Relaxed structures: R-3m CuAlO2(01-12) on I-42d AgGaS2(101)

2 cells of CuAlO2(01-12) on 1 of AgGaS2(101), with [2-1-10] along [010]; the film is strained by +1.2% and +0.3% in the plane and −0.4% along its normal. The learned potential PET-MAD placed the film on the substrate, for up to three pairs of terminations. DFT then relaxed up to 6 Å on each side of the interface, with the rest of the substrate held and the rest of the film rigid, and the same atoms of each slab alone.

The interface (10 Ag, 16 Al, 16 Cu, 10 Ga, 32 O and 20 S atoms), relaxed in r2SCAN+rVV10:
104
Lattice="5.7346 0 0 2.8673 5.9002 0 0 0 56" pbc="T T F"
S 6.604 5.686 6.628
Ag 2.686 4.28 7.088
Ag 5.454 1.109 7.872
S 4.417 3.369 8.402
Ga 5.815 5.209 8.665
S 1.679 1.091 9.392
Ga 2.863 2.936 10.045
S 7.161 4.65 10.462
Ag 5.754 0.664 11.267
S 4.084 2.476 11.909
Ag 5.735 4.3 12.536
S 1.434 0.329 13.352
Ga 2.867 2.046 13.789
S 7.386 3.87 14.415
Ga 2.867 5.693 15.042
S 4.301 1.511 15.478
Ag 5.735 3.44 16.295
S 4.084 5.263 16.921
Ag 2.867 1.186 17.548
S 7.168 3.115 18.364
Ga 2.867 4.833 18.801
S 4.518 0.756 19.427
Ga 5.735 2.58 20.054
S 4.301 4.298 20.49
Ag 2.867 0.326 21.307
S 1.216 2.15 21.933
Ag 2.867 3.973 22.56
S 4.301 0.002 23.376
Ga 5.735 1.72 23.813
S 4.518 3.543 24.439
Ga 5.735 5.367 25.066
S 1.471 1.211 25.499
Ag 2.977 3.116 26.441
S 6.935 4.892 26.917
Ag 5.923 0.614 27.579
S 4.474 2.586 28.433
Ga 5.72 4.477 28.804
S 1.618 0.281 29.648
Ga 2.8 2.188 29.898
S 7.485 4.186 30.185
O 3.103 2.173 31.838
O 5.899 2.171 32.02
Al 7.302 3.289 32.431
Cu 0.2 0.371 32.479
Cu 3.051 0.385 32.502
Al 4.511 3.173 32.579
O 3.083 4.423 32.919
O 5.877 4.468 32.953
O 1.625 2.868 34.287
O 4.471 2.844 34.369
Cu 4.48 1.049 34.828
Cu 1.615 1.067 34.785
Al 3.043 4.024 34.803
Al 5.92 4.023 34.815
O 4.48 5.177 35.312
O 7.349 5.166 35.311
O 3.044 3.564 36.647
O 5.917 3.563 36.646
Cu 3.047 1.768 37.156
Cu 5.915 1.768 37.156
Al 4.481 4.718 37.156
Al 7.348 4.718 37.156
O 3.049 5.878 37.674
O 5.916 5.878 37.674
O 4.48 4.244 38.989
O 7.347 4.244 38.989
Cu 1.613 2.453 39.505
Cu 4.481 2.453 39.505
Al 3.047 5.404 39.506
Al 5.915 5.404 39.506
O 1.615 0.663 40.023
O 4.482 0.663 40.023
O 3.046 4.929 41.338
O 5.914 4.929 41.338
Al 1.614 0.189 41.855
Al 4.481 0.189 41.855
Cu 3.047 3.139 41.855
Cu 5.915 3.139 41.855
O 3.048 1.349 42.373
O 5.916 1.349 42.373
O 4.48 5.615 43.688
O 7.347 5.615 43.688
Al 3.047 0.874 44.205
Al 5.915 0.874 44.205
Cu 4.481 3.824 44.204
Cu 7.348 3.824 44.204
O 1.614 2.026 44.707
O 4.482 2.026 44.707
O 3.046 0.433 46.059
O 5.913 0.433 46.059
Cu 3.048 4.547 46.527
Cu 5.915 4.547 46.527
Al 1.612 1.58 46.559
Al 4.479 1.58 46.559
O 3.046 2.751 46.99
O 5.914 2.751 46.99
O 1.611 1.211 48.482
O 4.479 1.211 48.482
Al 3.046 2.516 48.821
Al 5.913 2.516 48.821
Cu 4.48 5.28 48.899
Cu 7.348 5.28 48.899
O 4.48 3.487 49.376
O 7.347 3.487 49.376

The strained slab of R-3m CuAlO2(01-12) alone (16 Al, 16 Cu and 32 O atoms), relaxed in r2SCAN+rVV10:
64
Lattice="5.7346 0 0 2.8673 5.9002 0 0 0 30.72" pbc="T T F"
O 3.049 2.127 6.67
O 5.916 2.127 6.67
Cu 0.182 0.339 7.166
Cu 3.049 0.339 7.166
Al 1.615 3.095 7.226
Al 4.482 3.094 7.226
O 3.049 4.403 7.561
O 5.916 4.403 7.561
O 1.615 2.86 9.047
O 4.483 2.86 9.046
Cu 1.616 1.065 9.521
Cu 4.483 1.065 9.521
Al 3.049 4.033 9.48
Al 5.916 4.033 9.48
O 4.483 5.176 9.98
O 7.35 5.176 9.98
O 3.049 3.58 11.328
O 5.917 3.58 11.328
Cu 3.049 1.781 11.834
Cu 5.917 1.781 11.834
Al 4.483 4.731 11.835
Al 7.35 4.731 11.835
O 3.05 5.891 12.352
O 5.918 5.891 12.352
O 4.482 4.257 13.667
O 7.349 4.257 13.667
Cu 1.616 2.466 14.183
Cu 4.483 2.466 14.183
Al 3.049 5.417 14.184
Al 5.917 5.417 14.184
O 1.617 0.676 14.702
O 4.484 0.676 14.702
O 3.049 4.942 16.017
O 5.916 4.942 16.017
Al 1.616 0.202 16.533
Al 4.483 0.202 16.533
Cu 3.049 3.152 16.533
Cu 5.917 3.152 16.533
O 3.05 1.362 17.051
O 5.918 1.362 17.051
O 4.482 5.628 18.366
O 7.349 5.628 18.366
Al 3.049 0.887 18.883
Al 5.917 0.887 18.883
Cu 4.483 3.837 18.882
Cu 7.35 3.837 18.882
O 1.616 2.039 19.385
O 4.484 2.039 19.385
O 3.048 0.446 20.737
O 5.915 0.446 20.737
Al 1.614 1.593 21.237
Al 4.481 1.593 21.237
Cu 3.05 4.56 21.205
Cu 5.917 4.56 21.205
O 3.048 2.764 21.669
O 5.915 2.764 21.669
O 1.613 1.224 23.16
O 4.481 1.224 23.16
Al 3.048 2.529 23.5
Al 5.915 2.529 23.5
Cu 4.482 5.293 23.577
Cu 7.35 5.293 23.577
O 4.482 3.5 24.054
O 7.349 3.5 24.054

The interface (10 Ag, 16 Al, 16 Cu, 10 Ga, 32 O and 20 S atoms), relaxed in r2SCAN+rVV10:
104
Lattice="5.7346 0 0 2.8673 5.9002 0 0 0 56" pbc="T T F"
S 4.384 3.413 6.626
S 1.589 1.16 7.421
Ga 5.394 5.062 7.636
Ga 2.873 2.864 8.191
S 7.289 4.713 8.752
Ag 5.861 0.816 9.461
S 4.058 2.475 10.131
Ag 5.728 4.291 10.724
S 1.434 0.329 11.578
Ga 2.867 2.046 12.015
S 7.386 3.87 12.642
Ga 2.867 5.693 13.268
S 4.301 1.511 13.705
Ag 5.735 3.44 14.521
S 4.084 5.263 15.148
Ag 2.867 1.186 15.774
S 7.168 3.115 16.59
Ga 2.867 4.833 17.027
S 4.518 0.756 17.654
Ga 5.735 2.58 18.28
S 4.301 4.298 18.717
Ag 2.867 0.326 19.533
S 1.216 2.15 20.16
Ag 2.867 3.973 20.786
S 4.301 0.002 21.602
Ga 5.735 1.72 22.039
S 4.518 3.543 22.665
Ga 5.735 5.367 23.292
S 1.434 1.184 23.729
Ag 2.867 3.113 24.545
S 6.951 4.937 25.171
Ag 5.873 0.751 25.891
S 4.31 2.67 26.546
Ga 5.762 4.357 27.008
S 1.722 0.276 27.841
Ga 2.94 2.18 28.325
S 7.183 3.872 28.701
Ag 5.473 0.102 29.415
Ag 4.945 4.473 30.064
S 4.17 2.082 30.173
O 5.364 5.793 31.993
O 8.273 5.791 31.987
Al 3.947 0.978 32.426
Cu 2.508 4.001 32.489
Al 1.077 0.888 32.59
Cu 5.424 4.017 32.607
O 2.482 2.173 32.932
O 5.416 2.171 32.957
O 3.946 0.601 34.31
O 1.084 0.58 34.391
Al 5.376 1.75 34.821
Al 2.521 1.757 34.815
Cu 6.82 4.705 34.821
Cu 3.95 4.689 34.863
O 3.948 2.901 35.325
O 6.817 2.91 35.327
O 2.519 1.298 36.661
O 5.38 1.297 36.663
Al 3.949 2.452 37.169
Al 6.817 2.452 37.169
Cu 5.383 5.402 37.168
Cu 8.25 5.402 37.168
O 2.517 3.612 37.687
O 5.384 3.612 37.687
O 1.081 1.978 39.002
O 3.949 1.978 39.002
Cu 1.082 0.187 39.518
Cu 3.949 0.187 39.518
Al 2.516 3.137 39.519
Al 5.383 3.137 39.519
O 3.951 4.297 40.036
O 6.818 4.297 40.036
O 2.515 2.663 41.351
O 5.382 2.663 41.351
Cu 2.516 0.872 41.867
Cu 5.383 0.872 41.867
Al 3.949 3.823 41.868
Al 6.817 3.823 41.868
O 2.517 4.982 42.386
O 5.384 4.982 42.386
O 3.949 3.348 43.701
O 6.816 3.348 43.701
Cu 1.082 1.557 44.217
Cu 3.949 1.557 44.217
Al 2.516 4.508 44.218
Al 5.383 4.508 44.218
O 3.95 5.659 44.72
O 6.817 5.659 44.72
O 2.514 4.066 46.072
O 5.382 4.066 46.072
Cu 2.516 2.28 46.539
Cu 5.383 2.28 46.539
Al 3.948 5.214 46.571
Al 6.815 5.214 46.571
O 2.515 0.484 47.003
O 5.382 0.484 47.003
O 3.947 4.845 48.495
O 6.814 4.845 48.495
Al 2.515 0.25 48.834
Al 5.382 0.25 48.834
Cu 3.949 3.014 48.911
Cu 6.816 3.014 48.911
O 1.081 1.221 49.388
O 3.949 1.221 49.388
